Relaxed surfaces of ZrY4N5 (C2/m)

Miller indices refer to the conventional cell with roughly a = 11.3 Å, b = 3.4 Å, c = 8.3 Å, beta = 119.5°. A slab's termination, or an adsorbate's site, needn't be the most stable one. Unless it was free, the lattice is the bulk crystal's, which may come from another functional.

A (31-2) slab (15 N, 12 Y and 3 Zr atoms), relaxed in RPBE:
30
Lattice="7.6885 0 0 -0.0057 7.6834 0 0 0 20.3286" pbc="T T F"
N 3.844 3.84 7.737
N 2.177 0.729 7.777
Y 4.675 1.538 7.77
Y 1.516 3.021 7.769
Y 6.162 4.649 7.786
N 0.725 5.499 7.77
Y 3.024 6.154 7.751
N 5.517 6.963 7.761
N 6.952 2.212 7.869
Zr -0.005 7.68 7.969
N 7.678 0.056 10.128
Y 3.831 3.829 10.135
Y 2.327 0.766 10.194
N 4.699 1.556 10.164
Zr 6.923 2.298 10.164
N 1.458 3.039 10.165
N 6.168 4.539 10.201
Y 0.787 5.362 10.165
N 3.076 6.139 10.164
Y 5.365 6.917 10.163
Zr 6.156 4.599 12.36
N 6.894 2.383 12.459
Y 7.678 7.629 12.543
N 2.313 0.756 12.591
Y 4.641 1.574 12.559
Y 1.483 3.057 12.558
N 3.981 3.866 12.552
N 0.635 5.315 12.567
Y 3.128 6.124 12.577
N 5.427 6.779 12.559

A (31-2) slab with O added as an adsorbate (15 N, 1 O, 12 Y and 3 Zr atoms), relaxed in RPBE with the first 20 atoms held:
31
Lattice="-0.0057 7.6834 0 -7.6885 0 0 0 0 20.3286" pbc="T T F"
N -5.512 0.729 6.527
Y -3.014 1.538 6.52
Y -6.172 3.021 6.519
N -3.844 3.84 6.487
Y -1.527 4.649 6.536
N -6.964 5.499 6.52
Y -4.664 6.154 6.501
N -2.172 6.963 6.511
N -0.737 2.212 6.619
Zr -7.693 7.68 6.719
N -0.011 0.056 8.878
Y -5.362 0.766 8.944
N -2.989 1.556 8.914
Zr -0.766 2.298 8.914
N -6.23 3.039 8.915
Y -3.858 3.829 8.885
Y -6.902 5.362 8.915
N -4.613 6.139 8.914
Y -2.323 6.917 8.913
N -1.52 4.539 8.951
N -0.739 2.497 10.994
Zr -1.546 4.601 11.108
N -2.305 6.607 11.137
N -5.375 0.752 11.344
Y -6.194 3.036 11.339
N -3.71 3.871 11.297
N -7.058 5.286 11.304
Y -4.569 6.129 11.357
Y -2.947 1.543 11.636
Y -0.142 7.658 11.688
O -1.52 0.812 13.024

A (31-2) slab with O added as an adsorbate (15 N, 1 O, 12 Y and 3 Zr atoms), relaxed in RPBE with the first 20 atoms held:
31
Lattice="-0.0057 7.6834 0 -7.6885 0 0 0 0 20.3286" pbc="T T F"
N -5.512 0.729 6.527
Y -3.014 1.538 6.52
Y -6.172 3.021 6.519
N -3.844 3.84 6.487
Y -1.527 4.649 6.536
N -6.964 5.499 6.52
Y -4.664 6.154 6.501
N -2.172 6.963 6.511
N -0.737 2.212 6.619
Zr -7.693 7.68 6.719
N -0.011 0.056 8.878
Y -5.362 0.766 8.944
N -2.989 1.556 8.914
Zr -0.766 2.298 8.914
N -6.23 3.039 8.915
Y -3.858 3.829 8.885
Y -6.902 5.362 8.915
N -4.613 6.139 8.914
Y -2.323 6.917 8.913
N -1.52 4.539 8.951
N -0.701 2.134 10.987
N -4.043 3.846 11.139
N -5.415 0.725 11.331
Y -6.189 3.046 11.319
N -7.066 5.312 11.291
N -2.258 6.718 11.326
Y -7.685 7.649 11.33
Zr -1.504 4.65 11.39
Y -4.561 6.138 11.359
Y -2.968 1.837 11.598
O -1.986 3.505 12.881

A (31-2) slab (15 N, 12 Y and 3 Zr atoms), relaxed in RPBE with the first 20 atoms held:
30
Lattice="-0.0057 7.6834 0 -7.6885 0 0 0 0 20.3286" pbc="T T F"
N -5.512 0.729 6.527
Y -3.014 1.538 6.52
Y -6.172 3.021 6.519
N -3.844 3.84 6.487
Y -1.527 4.649 6.536
N -6.964 5.499 6.52
Y -4.664 6.154 6.501
N -2.172 6.963 6.511
N -0.737 2.212 6.619
Zr -7.693 7.68 6.719
N -0.011 0.056 8.878
Y -5.362 0.766 8.944
N -2.989 1.556 8.914
Zr -0.766 2.298 8.914
N -6.23 3.039 8.915
Y -3.858 3.829 8.885
Y -6.902 5.362 8.915
N -4.613 6.139 8.914
Y -2.323 6.917 8.913
N -1.52 4.539 8.951
Zr -1.533 4.601 11.108
N -0.793 2.38 11.2
N -5.376 0.756 11.337
Y -3.047 1.573 11.306
Y -6.204 3.057 11.304
N -3.707 3.865 11.298
N -7.052 5.317 11.313
Y -4.563 6.125 11.324
N -2.261 6.78 11.305
Y -0.01 7.631 11.291
